Relaxed point defects in Cd2CO4 (Pnma)

Each is one defect in a periodic cell, named by the atoms that it adds and removes. Nearby atoms may have rearranged, and its site needn't be the most stable one. Unless it was free, the lattice is the bulk crystal's, which may come from another functional.

O in place of one Cd atom (C12Cd23O49, charge +2), loosely relaxed in r2SCAN:
84
Lattice="0 0 9.5662 10.222 0 0 0 11.1125 0" pbc="T T T"
O 2.217 4.539 0.005
O 8.002 10.295 0.043
O 2.405 0.911 0.054
O 2.385 8.322 0.089
Cd 4.022 2.766 0.717
Cd 4.024 6.506 0.702
Cd 4.043 10.187 0.747
O 5.107 4.646 1.127
C 8.471 6.436 1.102
O 9.76 6.416 1.1
O 5.163 0.922 1.163
C 8.456 2.657 1.153
O 5.179 8.336 1.212
C 8.571 10.37 1.212
O 9.858 10.384 1.304
O 9.731 2.592 1.378
Cd 0.941 4.591 1.77
Cd 0.96 8.336 1.752
Cd 1.139 0.935 1.871
O 7.629 2.745 2.152
O 7.774 6.438 2.187
O 7.827 10.411 2.273
O 2.578 2.762 2.569
O 2.641 6.448 2.59
O 2.579 10.23 2.601
Cd 6.048 4.661 2.972
Cd 6.032 0.939 3.055
Cd 6.017 8.348 3.096
O 4.618 2.778 3.534
C 3.345 2.874 3.629
O 0.022 4.62 3.643
O 0.004 8.333 3.582
O 4.611 10.231 3.582
C 3.345 6.479 3.668
O 4.631 6.474 3.671
C 3.331 10.133 3.668
O 0.131 1.037 3.943
Cd 8.944 2.918 3.957
Cd 9.121 6.5 4.075
Cd 9.04 10.108 4.119
O 7.512 1.096 4.72
O 7.442 4.555 4.685
O 7.483 8.354 4.727
O 2.803 3.102 4.781
O 2.737 6.518 4.835
O 2.785 9.918 4.819
O 0.683 1.217 5.204
Cd 1.205 4.737 5.443
Cd 1.08 8.389 5.524
O 0.152 2.365 5.727
O 5.627 0.931 5.902
C 6.897 1.034 5.883
C 6.903 4.504 5.891
O 5.594 8.376 5.899
C 6.873 8.364 5.905
O 5.64 4.61 5.997
O 10.204 6.496 6.014
O 10.109 10.244 5.953
Cd 4.205 6.529 6.46
Cd 4.018 2.723 6.565
Cd 4.034 10.235 6.585
O 7.689 4.359 6.914
O 7.616 1.067 6.968
O 7.591 8.358 6.972
O 2.391 4.48 7.346
O 2.511 0.943 7.376
O 2.428 8.368 7.412
Cd 9.294 2.595 7.734
Cd 9.302 6.464 7.871
Cd 9.364 10.222 7.896
O 5.081 2.757 8.347
O 0.359 4.396 8.316
O 5.074 6.482 8.325
C 1.815 0.943 8.438
O 0.512 0.969 8.443
C 1.651 4.465 8.403
O 5.118 10.174 8.358
O 0.462 8.374 8.532
C 1.753 8.355 8.504
Cd 6.183 4.615 8.738
Cd 6.215 0.917 8.808
Cd 6.21 8.323 8.825
O 7.981 2.655 9.518
O 7.854 6.461 9.507

O in place of one Cd atom (C12Cd23O49, charge -2), relaxed in r2SCAN:
84
Lattice="0 0 9.5662 10.222 0 0 0 11.1125 0" pbc="T T T"
O 2.344 4.711 0.032
O 2.346 8.293 0.055
Cd 4.054 6.487 0.744
Cd 3.977 10.21 0.73
Cd 3.974 2.749 0.754
O 9.622 9.877 0.92
C 8.382 2.876 1.033
O 9.62 3.1 0.979
C 8.374 10.073 1.026
C 8.484 6.484 1.102
O 9.76 6.512 1.125
O 5.178 8.344 1.143
O 5.163 4.622 1.165
O 5.096 0.914 1.267
Cd 0.99 4.606 1.766
Cd 0.997 8.448 1.803
O 7.681 2.842 2.125
O 7.71 10.062 2.134
O 7.761 6.475 2.178
O 2.797 3.281 2.624
O 2.631 6.473 2.566
O 2.883 9.604 2.632
Cd 6.122 4.624 2.988
Cd 6.132 8.334 2.972
Cd 6.053 0.929 3.078
O 9.825 0.908 3.087
O 1.069 0.725 3.387
O 0.002 4.656 3.588
C 3.342 6.477 3.642
O 4.629 6.489 3.617
O 10.219 8.336 3.617
O 4.702 2.815 3.733
C 3.436 3.078 3.705
C 3.482 9.842 3.726
O 4.742 10.139 3.781
Cd 9.178 2.786 3.94
Cd 9.149 10.187 4.009
Cd 9.14 6.493 4.051
O 7.463 0.953 4.737
O 7.465 4.706 4.72
O 7.458 8.255 4.719
O 2.739 6.47 4.802
O 2.812 3.155 4.853
O 2.838 9.764 4.862
Cd 1.053 0.931 5.514
Cd 1.048 4.621 5.532
Cd 1.045 8.363 5.562
O 5.567 0.959 5.907
C 6.856 0.968 5.901
O 5.591 4.648 5.929
C 6.871 4.679 5.888
O 5.593 8.305 5.943
C 6.871 8.274 5.892
O 10.12 2.757 5.951
O 10.199 6.485 5.998
O 10.101 10.22 6.014
Cd 4.124 2.772 6.532
Cd 4.094 6.481 6.508
Cd 4.145 10.222 6.513
O 7.553 0.989 6.976
O 7.595 4.682 6.959
O 7.604 8.269 6.956
O 2.551 0.953 7.209
O 2.496 4.673 7.365
O 2.519 8.28 7.387
Cd 9.232 6.48 7.82
Cd 9.315 2.734 7.876
Cd 9.364 10.238 7.962
O 0.599 0.959 8.33
O 5.06 6.48 8.334
C 1.895 0.951 8.367
O 5.031 2.776 8.376
O 0.484 4.644 8.365
C 1.764 4.678 8.43
O 0.499 8.297 8.366
C 1.779 8.286 8.446
O 5.043 10.214 8.352
Cd 6.159 4.618 8.776
Cd 6.156 8.354 8.753
Cd 6.157 0.943 8.87
O 7.757 2.674 9.446
O 2.535 0.94 9.459
O 7.865 6.466 9.509
O 7.721 10.29 9.46

O in place of one Cd atom (C12Cd23O49, charge +1, atomic moments summing to 0.9 μB), loosely relaxed in r2SCAN:
84
Lattice="0 0 9.5662 10.222 0 0 0 11.1125 0" pbc="T T T"
O 2.399 0.904 0.074
O 2.382 8.319 0.095
O 7.985 10.253 0.058
Cd 4.05 2.757 0.724
Cd 4.039 6.499 0.714
Cd 4.058 10.191 0.749
C 8.477 2.66 1.125
O 5.122 4.641 1.14
C 8.473 6.442 1.093
O 9.761 6.434 1.09
O 5.167 0.916 1.187
O 5.179 8.337 1.217
C 8.55 10.345 1.228
O 9.751 2.601 1.347
O 9.838 10.39 1.319
Cd 0.948 4.6 1.748
Cd 0.971 8.341 1.76
Cd 1.146 0.943 1.895
O 7.65 2.743 2.125
O 7.777 6.456 2.178
O 7.806 10.371 2.286
O 2.589 2.792 2.584
O 2.641 6.453 2.593
O 2.58 10.223 2.611
Cd 6.06 4.669 2.974
Cd 6.03 0.937 3.06
Cd 6.037 8.357 3.088
O 4.628 2.795 3.555
C 3.356 2.898 3.641
O 0.009 4.64 3.603
O 0.013 8.359 3.587
O 4.605 10.219 3.604
C 3.345 6.481 3.672
O 4.629 6.478 3.675
C 3.326 10.128 3.681
O 0.123 1.047 3.925
Cd 8.954 2.918 3.93
Cd 9.132 6.519 4.06
Cd 9.063 10.145 4.132
O 7.508 1.09 4.711
O 7.454 4.558 4.678
O 7.493 8.333 4.723
O 2.813 3.127 4.793
O 2.734 6.516 4.837
O 2.77 9.927 4.832
O 0.699 1.259 5.198
Cd 1.185 4.712 5.425
Cd 1.073 8.372 5.538
O 0.128 2.432 5.705
O 5.62 0.923 5.884
C 6.891 1.024 5.875
C 6.907 4.514 5.882
C 6.874 8.329 5.896
O 5.595 8.363 5.882
O 5.645 4.622 5.981
O 10.2 6.472 6.006
O 10.088 10.195 6.009
Cd 4.188 6.522 6.467
Cd 4.014 2.729 6.574
Cd 4.032 10.234 6.586
O 7.69 4.37 6.907
O 7.607 1.053 6.957
O 7.583 8.291 6.968
O 2.39 4.499 7.338
O 2.508 0.952 7.397
O 2.422 8.348 7.419
Cd 9.3 2.585 7.7
Cd 9.28 6.456 7.854
Cd 9.365 10.229 7.939
O 5.084 2.757 8.336
O 0.364 4.399 8.319
O 5.069 6.476 8.322
O 5.105 10.173 8.347
C 1.654 4.481 8.398
C 1.81 0.945 8.458
O 0.509 0.972 8.46
C 1.748 8.342 8.513
O 0.457 8.359 8.543
Cd 6.174 4.609 8.74
Cd 6.193 0.917 8.81
Cd 6.191 8.323 8.816
O 7.998 2.657 9.491
O 7.853 6.441 9.5
O 2.227 4.56 9.564

O in place of one Cd atom (C12Cd23O49, charge -1, atomic moments summing to 0.9 μB), loosely relaxed in r2SCAN:
84
Lattice="0 0 9.5662 10.222 0 0 0 11.1125 0" pbc="T T T"
O 2.344 4.675 0.028
O 2.335 8.288 0.024
Cd 4.047 6.49 0.731
Cd 3.987 10.215 0.72
Cd 3.978 2.742 0.751
O 9.658 3.01 1.028
O 9.673 9.941 0.97
C 8.425 10.119 1.045
C 8.41 2.837 1.068
C 8.485 6.488 1.093
O 9.763 6.499 1.117
O 5.167 8.348 1.133
O 5.138 4.617 1.173
O 5.104 0.92 1.258
Cd 0.987 4.585 1.761
Cd 0.998 8.42 1.779
O 7.714 2.794 2.168
O 7.761 6.485 2.168
O 7.751 10.139 2.158
O 2.751 3.161 2.639
O 2.623 6.472 2.565
O 2.864 9.673 2.631
O 9.975 0.971 3.043
Cd 6.074 4.63 3.003
Cd 6.096 8.33 2.966
Cd 6.021 0.925 3.092
O 1.036 0.711 3.366
O 0.011 4.643 3.588
C 3.335 6.478 3.64
O 4.621 6.492 3.617
O 0.002 8.356 3.602
C 3.399 2.991 3.721
C 3.461 9.915 3.724
O 4.679 2.809 3.754
O 4.734 10.146 3.791
Cd 9.062 2.863 4.025
Cd 9.154 6.492 4.017
Cd 9.026 10.118 4.042
O 7.542 0.909 4.706
O 7.453 4.664 4.711
O 7.447 8.291 4.701
O 2.73 6.469 4.803
O 2.761 3.005 4.871
O 2.791 9.92 4.853
Cd 1.053 4.631 5.528
Cd 1.046 8.371 5.541
Cd 1.047 0.97 5.639
C 6.921 0.944 5.879
O 5.638 0.961 5.856
O 10.094 2.767 5.948
O 5.58 4.665 5.922
C 6.859 4.661 5.887
O 5.589 8.291 5.94
C 6.865 8.294 5.883
O 10.099 10.258 5.938
O 10.185 6.498 5.979
Cd 4.157 2.772 6.518
Cd 4.093 6.484 6.513
Cd 4.167 10.219 6.496
O 7.607 8.307 6.939
O 7.603 0.961 6.961
O 7.587 4.654 6.951
O 2.588 0.941 7.264
O 2.484 4.651 7.358
O 2.502 8.306 7.354
Cd 9.241 6.488 7.811
Cd 9.319 2.755 7.903
Cd 9.346 10.244 7.917
O 0.597 0.951 8.302
O 5.067 6.478 8.333
O 0.484 8.34 8.335
O 5.068 10.212 8.341
C 1.894 0.938 8.401
O 5.053 2.767 8.37
O 0.475 4.637 8.369
C 1.76 4.654 8.428
C 1.766 8.31 8.417
Cd 6.161 4.62 8.794
Cd 6.168 8.349 8.756
Cd 6.176 0.933 8.868
O 2.488 0.923 9.515
O 7.772 2.695 9.482
O 7.869 6.478 9.498
O 7.769 10.29 9.475

O in place of one C atom (C11Cd24O49, charge +2), loosely relaxed in r2SCAN:
84
Lattice="0 0 9.5662 10.222 0 0 0 11.1125 0" pbc="T T T"
O 2.367 8.392 0.029
O 2.345 4.743 0.064
O 2.164 1.684 0.377
Cd 3.977 6.485 0.731
Cd 4.031 10.143 0.686
Cd 4.042 2.857 0.806
O 9.772 10.347 0.994
C 8.41 2.716 1.114
O 9.694 2.662 1.097
C 8.427 6.489 1.114
C 8.483 10.259 1.053
O 5.077 0.911 1.167
O 5.156 4.64 1.212
O 9.709 6.467 1.154
O 5.136 8.308 1.193
Cd 0.919 4.579 1.718
Cd 0.928 8.359 1.681
Cd 0.891 0.913 1.933
O 7.813 10.238 2.146
O 7.714 2.73 2.199
O 7.705 6.484 2.189
O 2.624 10.293 2.484
O 2.613 6.504 2.59
O 2.661 2.785 2.661
Cd 6.071 0.892 2.987
Cd 6.06 8.268 3.036
Cd 6.053 4.622 3.086
O 0.026 8.357 3.534
O 0.023 4.553 3.584
O 4.603 10.146 3.578
C 3.319 10.165 3.578
O 10.097 0.9 3.697
C 3.362 2.762 3.737
O 4.646 2.778 3.734
C 3.319 6.466 3.666
O 4.607 6.451 3.656
Cd 9.189 6.46 3.962
Cd 9.042 2.788 4.136
Cd 9.054 10.116 4.11
O 7.419 0.886 4.722
O 7.478 8.365 4.707
O 2.701 10.059 4.717
O 7.465 4.536 4.755
O 2.709 6.443 4.831
O 2.736 2.711 4.889
Cd 1.074 0.892 5.447
Cd 1.044 4.599 5.545
Cd 1.073 8.295 5.487
O 5.549 0.872 5.941
C 6.831 0.893 5.893
C 6.865 4.559 5.921
O 5.582 8.248 5.861
C 6.866 8.324 5.865
O 5.585 4.594 5.956
O 10.125 6.461 5.958
O 10.212 10.184 6.033
O 10.209 2.701 6.072
Cd 4.22 10.032 6.371
Cd 4.136 2.742 6.538
Cd 4.076 6.416 6.533
O 2.687 0.627 6.926
O 7.557 0.921 6.964
O 7.589 4.548 6.995
O 7.56 8.358 6.95
O 2.43 4.662 7.387
O 2.437 8.309 7.351
Cd 9.159 2.845 7.835
Cd 9.267 6.464 7.841
Cd 9.144 10.071 7.773
O 2.118 0.306 8.099
O 5.045 10.147 8.31
O 5.007 2.787 8.398
O 5.038 6.473 8.362
C 1.746 8.338 8.437
O 0.447 4.623 8.474
C 1.733 4.673 8.474
O 0.46 8.305 8.456
O 1.666 1.657 8.7
Cd 6.143 0.915 8.8
Cd 6.17 4.644 8.807
Cd 6.183 8.298 8.827
O 7.787 2.763 9.522
O 7.835 6.516 9.509
O 7.832 10.177 9.478

O in place of one C atom (C11Cd24O49, charge -2), loosely relaxed in r2SCAN:
84
Lattice="0 0 9.5662 10.222 0 0 0 11.1125 0" pbc="T T T"
O 2.475 0.935 0.149
O 2.321 4.771 0.101
O 2.32 8.2 0.101
Cd 4.031 6.484 0.734
Cd 4.05 2.72 0.768
Cd 4.052 10.25 0.769
C 8.403 2.862 1.147
C 8.41 6.472 1.141
C 8.406 10.081 1.145
O 9.686 2.883 1.189
O 5.128 4.626 1.181
O 9.688 6.471 1.165
O 5.124 8.343 1.184
O 9.69 10.074 1.186
O 5.272 0.926 1.279
Cd 0.86 0.926 1.6
Cd 1.001 4.659 1.833
Cd 1.001 8.301 1.835
O 7.687 2.866 2.217
O 7.691 6.47 2.22
O 7.691 10.068 2.215
O 2.647 3.003 2.578
O 2.632 6.484 2.62
O 2.647 9.954 2.58
Cd 6.089 4.64 3.022
Cd 6.085 8.318 3.022
Cd 5.871 0.933 3.298
O 0.092 0.925 3.502
O 4.648 2.851 3.605
C 3.383 3.154 3.636
O 10.167 4.665 3.61
O 10.163 8.309 3.61
C 3.385 9.806 3.637
O 4.648 10.115 3.603
C 3.319 6.479 3.719
O 4.606 6.477 3.714
Cd 9.187 2.761 4.023
Cd 9.182 10.212 4.021
Cd 9.062 6.485 4.103
O 7.722 0.947 4.729
O 2.906 3.642 4.716
O 2.912 9.311 4.715
O 7.444 4.677 4.753
O 7.44 8.281 4.751
O 2.691 6.478 4.856
Cd 1.101 0.93 5.521
O 3.169 0.924 5.635
Cd 1.02 4.659 5.566
Cd 1.016 8.317 5.565
O 5.831 0.927 5.84
C 7.102 0.943 5.89
C 6.855 4.639 5.927
C 6.854 8.322 5.925
O 10.198 2.757 6.013
O 5.58 4.6 5.979
O 10.129 6.488 6.046
O 5.579 8.366 5.977
O 10.191 10.223 6.014
Cd 4.069 2.652 6.475
Cd 4.089 6.481 6.514
Cd 4.073 10.312 6.467
O 7.749 0.955 7.009
O 7.594 4.639 6.99
O 7.593 8.322 6.987
O 2.424 4.718 7.434
O 2.422 8.234 7.434
Cd 9.369 2.746 7.923
Cd 9.182 6.484 7.876
Cd 9.373 10.229 7.929
O 5.021 2.735 8.341
O 5.067 6.487 8.332
O 5.018 10.237 8.337
O 1.746 0.935 8.444
O 0.432 4.651 8.488
C 1.72 4.713 8.506
O 0.43 8.317 8.489
C 1.718 8.251 8.506
O 0.335 0.933 8.813
Cd 6.195 0.931 8.808
Cd 6.108 4.596 8.764
Cd 6.113 8.373 8.771
O 7.825 2.825 9.535
O 7.827 10.113 9.533
O 7.795 6.478 9.55

O in place of one C atom (C11Cd24O49, charge +1, atomic moments summing to 0.9 μB), loosely relaxed in r2SCAN:
84
Lattice="0 0 9.5662 10.222 0 0 0 11.1125 0" pbc="T T T"
O 2.366 8.378 0.043
O 2.339 4.785 0.066
O 2.073 1.776 0.351
Cd 4.046 10.12 0.683
Cd 4.047 2.842 0.791
Cd 3.994 6.478 0.751
O 9.775 10.325 0.986
C 8.383 2.717 1.115
O 9.663 2.671 1.096
C 8.434 6.476 1.119
C 8.486 10.253 1.051
O 5.062 0.899 1.158
O 5.16 4.639 1.224
O 9.714 6.464 1.164
O 5.156 8.297 1.211
Cd 0.928 4.55 1.722
Cd 0.943 8.351 1.702
Cd 0.916 0.891 1.92
O 7.822 10.239 2.147
O 7.689 2.726 2.201
O 7.708 6.468 2.192
O 2.616 10.239 2.493
O 2.653 2.838 2.647
O 2.606 6.492 2.602
Cd 6.051 0.893 2.978
Cd 6.064 4.609 3.086
Cd 6.071 8.267 3.052
O 0.017 8.356 3.544
O 0.014 4.549 3.577
C 3.311 10.13 3.588
O 4.597 10.144 3.59
O 10.136 0.902 3.686
C 3.348 2.817 3.726
O 4.632 2.774 3.731
O 4.603 6.437 3.66
C 3.317 6.464 3.677
Cd 9.198 6.454 3.963
Cd 9.055 2.767 4.117
Cd 9.082 10.14 4.111
O 7.423 0.878 4.697
O 7.504 8.377 4.706
O 2.697 10.009 4.727
O 7.476 4.542 4.757
O 2.711 6.464 4.843
O 2.719 2.826 4.878
Cd 1.065 0.91 5.493
Cd 1.027 4.59 5.547
Cd 1.062 8.295 5.503
O 5.607 8.212 5.848
O 5.549 0.882 5.906
C 6.831 0.892 5.868
O 5.586 4.61 5.938
C 6.866 4.572 5.918
C 6.886 8.309 5.861
O 10.126 6.457 5.964
O 10.173 2.707 6.084
O 10.22 10.188 6.058
Cd 4.237 10.024 6.359
Cd 4.147 2.765 6.512
Cd 4.064 6.422 6.553
O 2.774 0.721 6.911
O 7.551 0.913 6.941
O 7.576 8.34 6.95
O 7.579 4.564 6.998
O 2.416 4.678 7.392
O 2.434 8.289 7.367
Cd 9.261 6.457 7.843
Cd 9.141 10.066 7.783
Cd 9.142 2.839 7.854
O 2.25 0.364 8.102
O 5.061 10.118 8.286
O 5.01 2.783 8.375
O 5.042 6.461 8.367
O 0.439 4.619 8.488
C 1.725 4.691 8.481
O 0.457 8.288 8.471
C 1.743 8.321 8.453
O 1.592 1.654 8.667
Cd 6.107 0.895 8.767
Cd 6.162 4.632 8.819
Cd 6.181 8.284 8.821
O 7.756 2.753 9.522
O 7.843 6.496 9.513
O 7.827 10.179 9.479

O in place of one C atom (C11Cd24O49, charge -1, atomic moments summing to 0.9 μB), relaxed in r2SCAN:
84
Lattice="0 0 9.5662 10.222 0 0 0 11.1125 0" pbc="T T T"
O 2.403 1.052 0.11
O 2.348 4.7 0.085
O 2.353 8.26 0.08
Cd 4.071 10.186 0.721
Cd 4.075 2.771 0.75
Cd 4.028 6.48 0.76
C 8.43 6.483 1.125
O 9.708 6.476 1.139
C 8.449 10.146 1.128
O 5.201 0.91 1.181
C 8.43 2.804 1.155
O 9.71 2.781 1.219
O 5.15 4.644 1.229
O 5.152 8.32 1.22
O 9.733 10.146 1.16
Cd 0.933 0.888 1.705
Cd 0.993 4.625 1.792
Cd 0.995 8.304 1.793
O 7.697 2.793 2.222
O 7.713 6.488 2.2
O 7.732 10.149 2.2
O 2.646 10.036 2.519
O 2.661 2.933 2.568
O 2.626 6.477 2.621
Cd 6.033 0.925 3.09
Cd 6.083 4.623 3.07
Cd 6.082 8.327 3.059
O 0.118 0.902 3.586
O 4.651 2.759 3.622
C 3.384 3.028 3.639
O 10.191 4.642 3.577
O 10.188 8.314 3.583
C 3.369 9.924 3.598
O 4.633 10.195 3.587
C 3.324 6.474 3.711
O 4.609 6.477 3.704
Cd 9.175 2.751 4.019
Cd 9.162 10.191 4.043
Cd 9.095 6.473 4.062
O 7.606 0.916 4.694
O 7.477 8.35 4.742
O 2.839 9.523 4.696
O 2.856 3.404 4.751
O 7.479 4.648 4.752
O 2.702 6.469 4.859
Cd 1.034 4.641 5.534
Cd 1.033 8.297 5.539
Cd 1.096 0.928 5.55
O 5.725 0.9 5.863
C 6.994 0.915 5.863
O 5.593 4.617 5.936
C 6.869 4.629 5.914
O 5.591 8.318 5.926
C 6.87 8.339 5.907
O 10.17 2.761 5.997
O 10.132 6.472 6.019
O 10.19 10.194 6.015
O 2.95 0.874 6.475
Cd 4.104 2.706 6.505
Cd 4.093 6.449 6.532
Cd 4.104 10.171 6.473
O 7.689 0.929 6.958
O 7.589 4.619 6.992
O 7.59 8.348 6.981
O 2.415 4.68 7.414
O 2.43 8.26 7.408
Cd 9.204 2.822 7.822
Cd 9.241 6.469 7.877
Cd 9.273 10.16 7.858
O 5.076 10.156 8.337
O 5.094 2.795 8.354
O 5.051 6.477 8.358
O 1.635 1.429 8.534
O 0.438 4.619 8.504
C 1.725 4.664 8.497
O 0.449 8.312 8.49
C 1.737 8.277 8.489
Cd 6.15 0.916 8.735
O 0.341 1.003 8.714
Cd 6.162 4.637 8.823
Cd 6.17 8.316 8.816
O 7.85 2.837 9.548
O 7.818 6.486 9.526
O 7.858 10.145 9.523

Cd in place of one O atom (C12Cd25O47, charge +2), loosely relaxed in r2SCAN:
84
Lattice="0 0 9.5662 10.222 0 0 0 11.1125 0" pbc="T T T"
O 2.092 0.948 0.331
Cd 4.063 6.482 0.656
Cd 3.998 2.772 0.766
Cd 3.999 10.191 0.766
O 9.808 6.475 0.948
C 8.468 2.817 1.049
C 8.471 10.12 1.046
C 8.518 6.478 1.054
O 5.081 0.925 1.201
O 9.745 2.866 1.185
O 5.103 4.632 1.196
O 5.105 8.334 1.191
O 9.748 10.082 1.179
Cd 1.057 4.689 1.623
Cd 1.056 8.261 1.63
Cd 0.802 0.923 2.145
O 7.682 2.843 2.09
O 7.684 10.082 2.085
O 7.894 6.471 2.174
O 2.712 6.508 2.566
O 2.605 2.687 2.68
O 2.605 10.295 2.678
Cd 6.006 0.928 3.01
Cd 5.949 4.682 3.064
Cd 5.957 8.283 3.055
O 0.314 4.83 3.537
O 0.308 8.13 3.543
C 3.342 2.722 3.732
O 4.62 2.795 3.697
C 3.347 6.499 3.679
O 4.619 10.168 3.697
C 3.342 10.254 3.73
Cd 9.04 3.387 3.763
O 4.639 6.487 3.75
Cd 9.036 9.576 3.768
Cd 9.171 6.477 4.101
Cd 9.505 0.935 4.43
O 7.301 0.923 4.72
O 7.46 4.772 4.673
O 7.461 8.186 4.672
O 2.707 6.503 4.823
O 2.763 2.685 4.924
O 2.763 10.298 4.921
Cd 1.133 4.624 5.534
Cd 1.129 8.339 5.539
O 10.115 2.653 5.739
O 10.115 10.316 5.743
Cd 1.486 0.932 5.854
C 6.771 0.925 5.929
O 5.618 4.612 5.888
C 6.892 4.638 5.87
C 6.896 8.316 5.871
O 5.622 8.354 5.892
O 5.505 0.927 6.017
O 10.216 6.478 6.04
Cd 4.175 6.485 6.461
Cd 4.215 2.846 6.577
Cd 4.215 10.122 6.575
O 7.569 0.924 6.94
O 7.632 4.558 6.912
O 7.638 8.382 6.912
O 2.529 4.545 7.289
O 2.535 8.396 7.292
O 2.595 0.931 7.734
Cd 9.248 2.753 7.681
Cd 9.253 10.204 7.688
Cd 9.301 6.479 7.876
O 0.524 4.491 8.316
O 5.139 6.483 8.283
O 0.527 8.456 8.31
O 0.433 0.921 8.359
O 5.116 2.791 8.425
C 1.805 4.549 8.362
C 1.808 8.399 8.363
O 5.111 10.175 8.421
C 1.689 0.933 8.673
Cd 6.21 4.632 8.836
Cd 6.212 8.336 8.832
Cd 6.193 0.924 8.858
O 7.929 2.737 9.434
O 7.93 10.2 9.432
O 2.409 4.626 9.517
O 7.836 6.486 9.496
O 2.408 8.328 9.52

Cd in place of one O atom (C12Cd25O47, charge +4), loosely relaxed in r2SCAN:
84
Lattice="0 0 9.5662 10.222 0 0 0 11.1125 0" pbc="T T T"
O 2.442 4.554 0.075
O 2.44 8.384 0.081
Cd 3.997 6.479 0.681
Cd 4.18 3.05 1.017
Cd 4.17 9.92 1.006
O 5.024 0.927 1.137
C 8.431 2.765 1.13
C 8.495 6.499 1.126
O 9.792 6.492 1.071
C 8.431 10.206 1.133
O 9.704 2.82 1.224
O 5.335 4.781 1.196
O 5.338 8.18 1.191
O 9.705 10.157 1.21
Cd 0.955 4.668 1.712
Cd 0.958 8.308 1.725
Cd 0.876 0.919 1.799
O 7.654 2.725 2.161
O 7.855 6.505 2.243
O 7.661 10.243 2.168
O 2.548 2.542 2.55
O 2.535 10.388 2.549
O 2.653 6.488 2.559
Cd 6.052 0.924 3.013
Cd 6.146 4.769 3.094
Cd 6.164 8.208 3.083
O 4.561 2.805 3.537
O 4.547 10.144 3.542
O 9.986 0.939 3.555
C 3.285 2.63 3.622
O 0.122 4.642 3.612
O 0.102 8.353 3.627
C 3.271 10.314 3.625
C 3.327 6.485 3.659
O 4.612 6.481 3.698
Cd 9.085 2.888 3.989
Cd 9.058 10.113 4.029
Cd 9.237 6.488 4.097
O 7.39 0.862 4.728
O 2.734 2.563 4.798
O 7.576 4.623 4.751
O 2.685 6.488 4.81
O 7.568 8.322 4.753
O 2.719 10.388 4.801
Cd 0.983 0.938 5.255
Cd 1.101 4.647 5.581
Cd 1.1 8.326 5.594
O 5.634 4.646 5.823
O 5.634 8.326 5.844
O 5.51 0.932 5.929
C 6.805 0.899 5.889
O 10.188 2.768 5.945
C 6.92 4.586 5.88
C 6.921 8.365 5.887
O 10.21 10.22 5.97
O 10.192 6.482 6.093
Cd 4.285 10.057 6.345
Cd 4.284 2.918 6.352
Cd 4.12 6.488 6.446
O 7.535 0.9 6.958
O 7.56 4.501 6.991
O 7.575 8.434 6.993
O 1.96 0.979 7.18
O 2.527 4.48 7.386
O 2.536 8.451 7.392
Cd 9.174 2.877 7.737
Cd 9.175 10.083 7.757
Cd 9.425 6.48 8.018
C 1.551 0.959 8.344
O 5.032 6.48 8.293
O 4.964 2.673 8.394
O 4.955 10.291 8.378
O 0.546 4.53 8.476
C 1.833 4.516 8.473
O 0.55 8.42 8.472
C 1.836 8.424 8.477
Cd 3.729 0.922 8.799
Cd 6.192 4.673 8.773
Cd 6.193 8.299 8.767
O 0.496 0.94 8.95
Cd 6.516 0.922 8.964
O 7.88 2.744 9.493
O 7.869 10.224 9.499
O 7.856 6.5 9.552

Cd in place of one O atom (C12Cd25O47, charge -2), loosely relaxed in r2SCAN:
84
Lattice="0 0 9.5662 10.222 0 0 0 11.1125 0" pbc="T T T"
O 2.173 4.728 0.043
O 2.211 8.187 0.07
O 2.282 1.118 0.524
C 8.587 3.103 0.572
O 7.896 4.14 0.741
Cd 3.923 6.556 0.707
O 9.504 9.776 0.725
Cd 4.038 2.784 0.838
C 8.224 9.903 0.92
Cd 4.082 10.352 0.856
O 9.701 6.511 1.127
C 8.419 6.628 1.092
O 5.059 8.404 1.126
O 9.717 2.931 1.181
O 4.997 4.716 1.263
O 5.287 1.005 1.353
Cd 10.138 0.758 1.545
Cd 0.891 4.687 1.802
Cd 0.9 8.315 1.822
O 7.721 9.96 2.087
O 7.713 6.646 2.18
O 2.527 6.438 2.581
O 2.693 9.786 2.614
O 2.718 2.952 2.797
Cd 6.127 8.417 2.938
Cd 6.621 1.407 2.959
Cd 6.131 4.822 2.994
Cd 1.837 0.819 3.396
O 10.066 4.583 3.598
O 10.114 8.466 3.644
O 4.766 2.995 3.743
C 3.242 6.422 3.67
O 4.518 6.549 3.652
C 3.467 9.597 3.661
O 4.652 10.075 3.663
Cd 8.827 2.792 3.85
C 3.509 3.133 3.824
Cd 9.428 10.519 4.042
Cd 9.092 6.532 4.065
O 7.286 7.949 4.747
O 2.994 9.032 4.709
O 7.429 4.852 4.776
O 2.633 6.274 4.806
O 7.354 10.943 4.893
O 2.962 3.393 4.972
Cd 0.962 4.512 5.509
O -0.001 2.449 5.627
Cd 0.983 8.283 5.594
O 5.737 1.031 5.824
C 6.91 0.501 5.889
C 6.873 4.712 5.947
C 6.81 8.234 5.912
Cd 1.577 0.861 6.047
O 5.602 4.737 6.048
O 10.148 6.402 6.003
O 5.551 8.445 6.067
O 0.118 10.302 6.074
Cd 4.038 10.46 6.268
Cd 4.019 6.543 6.472
Cd 4.265 2.845 6.619
O 7.602 8.278 6.946
O 7.627 0.65 6.98
O 7.639 4.532 6.987
Cd 9.207 2.471 7.44
O 2.349 4.741 7.383
O 2.458 8.194 7.411
Cd 9.174 6.368 7.84
Cd 9.143 10.011 7.784
O 2.258 1.866 7.972
O 0.34 4.415 8.336
O 4.994 6.505 8.317
O 0.409 8.209 8.311
O 4.749 10.406 8.283
C 1.616 4.622 8.427
C 1.687 8.194 8.439
O 5.157 2.84 8.478
Cd 5.879 8.482 8.62
O 0.458 0.854 8.816
Cd 6.165 0.938 8.832
C 1.683 1.274 8.948
Cd 6.164 4.753 8.891
O 8.193 2.13 9.342
O 7.517 10.057 9.4
O 7.825 6.771 9.513
